Relaxed crystal structures

Ge8Sb2Te11 (P-3m1), relaxed in r2SCAN+rVV10:
{"group": "P-3m1", "cell": {"a": 4.223, "c": 37.956}, "sites": [["Te", "1a", 0, 0, 0], ["Ge", "2d", "1/3", "2/3", 0.045], ["Te", "2d", "2/3", "1/3", 0.0898], ["Ge", "2c", 0, 0, 0.1349], ["Te", "2d", "1/3", "2/3", 0.1797], ["Ge", "2d", "2/3", "1/3", 0.2252], ["Te", "2c", 0, 0, 0.2697], ["Ge", "2d", "1/3", "2/3", 0.3157], ["Te", "2d", "2/3", "1/3", 0.3595], ["Sb", "2c", 0, 0, 0.4135], ["Te", "2d", "1/3", "2/3", 0.4587]]}

Sn3Te4 (R-3m), relaxed in r2SCAN+rVV10:
{"group": "R-3m", "cell": {"a": 4.327, "c": 41.275}, "sites": [["Sn", "3a", 0, 0, 0], ["Sn", "6c", 0, 0, 0.4258], ["Te", "6c", 0, 0, 0.2901], ["Te", "6c", 0, 0, 0.1313]]}

Pb3Te4 (R-3m), relaxed in r2SCAN+rVV10:
{"group": "R-3m", "cell": {"a": 4.47, "c": 41.072}, "sites": [["Pb", "3a", 0, 0, 0], ["Pb", "6c", 0, 0, 0.4297], ["Te", "6c", 0, 0, 0.2875], ["Te", "6c", 0, 0, 0.1373]]}

MgSb2Te4 (C2/m), relaxed in r2SCAN+rVV10:
{"group": "C2/m", "cell": {"a": 14.314, "b": 4.259, "c": 7.598, "beta": 99.78}, "sites": [["Mg", "2a", 0, 0, 0], ["Sb", "4i", 0.7299, 0, 0.2422], ["Te", "4i", 0.6195, 0, 0.886], ["Te", "4i", 0.1149, 0, 0.3675]]}

BiMgAsTe4 (P21/m), relaxed in r2SCAN+rVV10:
{"group": "P2_1/m", "cell": {"a": 14.191, "b": 4.208, "c": 7.525, "beta": 99.82}, "sites": [["Mg", "2e", 0.7445, 0.75, -0.0012], ["Bi", "2e", 0.9812, 0.25, 0.2465], ["As", "2e", 0.5229, 0.25, 0.766], ["Te", "2e", 0.8634, 0.25, 0.8758], ["Te", "2e", 0.6202, 0.25, 0.1047], ["Te", "2e", 0.8564, 0.75, 0.3751], ["Te", "2e", 0.6219, 0.75, 0.6397]]}

BiScGeTe4 (P21/m), relaxed in r2SCAN+rVV10:
{"group": "P2_1/m", "cell": {"a": 14.526, "b": 4.199, "c": 7.57, "beta": 100.66}, "sites": [["Sc", "2e", 0.7367, 0.75, 0.9871], ["Bi", "2e", 0.9815, 0.25, 0.2466], ["Ge", "2e", 0.5335, 0.25, 0.7628], ["Te", "2e", 0.8641, 0.25, 0.8764], ["Te", "2e", 0.6316, 0.25, 0.1159], ["Te", "2e", 0.8607, 0.75, 0.3701], ["Te", "2e", 0.632, 0.75, 0.6336]]}

BiScGeTe4 (P21/m), relaxed in r2SCAN:
{"group": "P2_1/m", "cell": {"a": 14.699, "b": 4.222, "c": 7.807, "beta": 101.53}, "sites": [["Sc", "2e", 0.7377, 0.75, 0.9874], ["Bi", "2e", 0.9841, 0.25, 0.2458], ["Ge", "2e", 0.5359, 0.25, 0.7681], ["Te", "2e", 0.8656, 0.25, 0.8862], ["Te", "2e", 0.6343, 0.25, 0.11], ["Te", "2e", 0.8655, 0.75, 0.3623], ["Te", "2e", 0.6319, 0.75, 0.6437]]}

YBiSnTe4 (P21/m), relaxed in r2SCAN+rVV10:
{"group": "P2_1/m", "cell": {"a": 15.122, "b": 4.358, "c": 7.69, "beta": 99.77}, "sites": [["Y", "2e", 0.743, 0.75, 0.9918], ["Bi", "2e", 0.982, 0.25, 0.247], ["Sn", "2e", 0.532, 0.25, 0.7547], ["Te", "2e", 0.8746, 0.25, 0.8792], ["Te", "2e", 0.6357, 0.25, 0.126], ["Te", "2e", 0.8702, 0.75, 0.3749], ["Te", "2e", 0.6411, 0.75, 0.6251]]}

PbHfGeTe4 (P21/m), relaxed in r2SCAN:
{"group": "P2_1/m", "cell": {"a": 15.063, "b": 4.144, "c": 7.922, "beta": 103.96}, "sites": [["Hf", "2e", 0.7448, 0.75, 0.9983], ["Pb", "2e", 0.9787, 0.25, 0.2476], ["Ge", "2e", 0.5285, 0.25, 0.7657], ["Te", "2e", 0.8504, 0.25, 0.878], ["Te", "2e", 0.6343, 0.25, 0.1058], ["Te", "2e", 0.8565, 0.75, 0.3543], ["Te", "2e", 0.6233, 0.75, 0.6531]]}

BiMgAsTe4 (C2/m), relaxed in r2SCAN+rVV10:
{"group": "C2/m", "cell": {"a": 18.858, "b": 4.202, "c": 14.28, "beta": 128.61}, "sites": [["Mg", "4i", 0.2592, 0, 0.2575], ["Bi", "4i", 0.8758, 0, 0.1432], ["As", "4i", 0.636, 0, 0.3626], ["Te", "4i", 0.6886, 0, 0.077], ["Te", "4i", 0.8054, 0, 0.4357], ["Te", "4i", 0.4427, 0, 0.3312], ["Te", "4i", 0.0745, 0, 0.1995]]}

BiScGeTe4 (R3m), relaxed in r2SCAN+rVV10:
{"group": "R3m", "cell": {"a": 4.239, "c": 41.371}, "sites": [["Ge", "3a", 0, 0, 0], ["Te", "3a", 0, 0, 0.7049], ["Bi", "3a", 0, 0, 0.4256], ["Te", "3a", 0, 0, 0.1347], ["Te", "3a", 0, 0, 0.2886], ["Sc", "3a", 0, 0, 0.5782], ["Te", "3a", 0, 0, 0.875]]}

BiScGeTe4 (C2/m), relaxed in r2SCAN+rVV10:
{"group": "C2/m", "cell": {"a": 18.841, "b": 4.2, "c": 14.486, "beta": 128.29}, "sites": [["Sc", "4i", 0.2502, 0, 0.2566], ["Bi", "4i", 0.8784, 0, 0.1475], ["Ge", "4i", 0.6355, 0, 0.3555], ["Te", "4i", 0.6887, 0, 0.0749], ["Te", "4i", 0.8101, 0, 0.4285], ["Te", "4i", 0.4374, 0, 0.3274], ["Te", "4i", 0.07, 0, 0.1896]]}

BiScGeTe4 (Cm), relaxed in r2SCAN+rVV10:
{"group": "Cm", "cell": {"a": 14.493, "b": 4.197, "c": 7.513, "beta": 100.67}, "sites": [["Sc", "2a", 0, 0, 0], ["Bi", "2a", 0.7275, 0, 0.2523], ["Ge", "2a", 0.2784, 0, 0.7671], ["Te", "2a", 0.6146, 0, 0.8765], ["Te", "2a", 0.3824, 0, 0.1198], ["Te", "2a", 0.1088, 0, 0.38], ["Te", "2a", 0.88, 0, 0.6432]]}
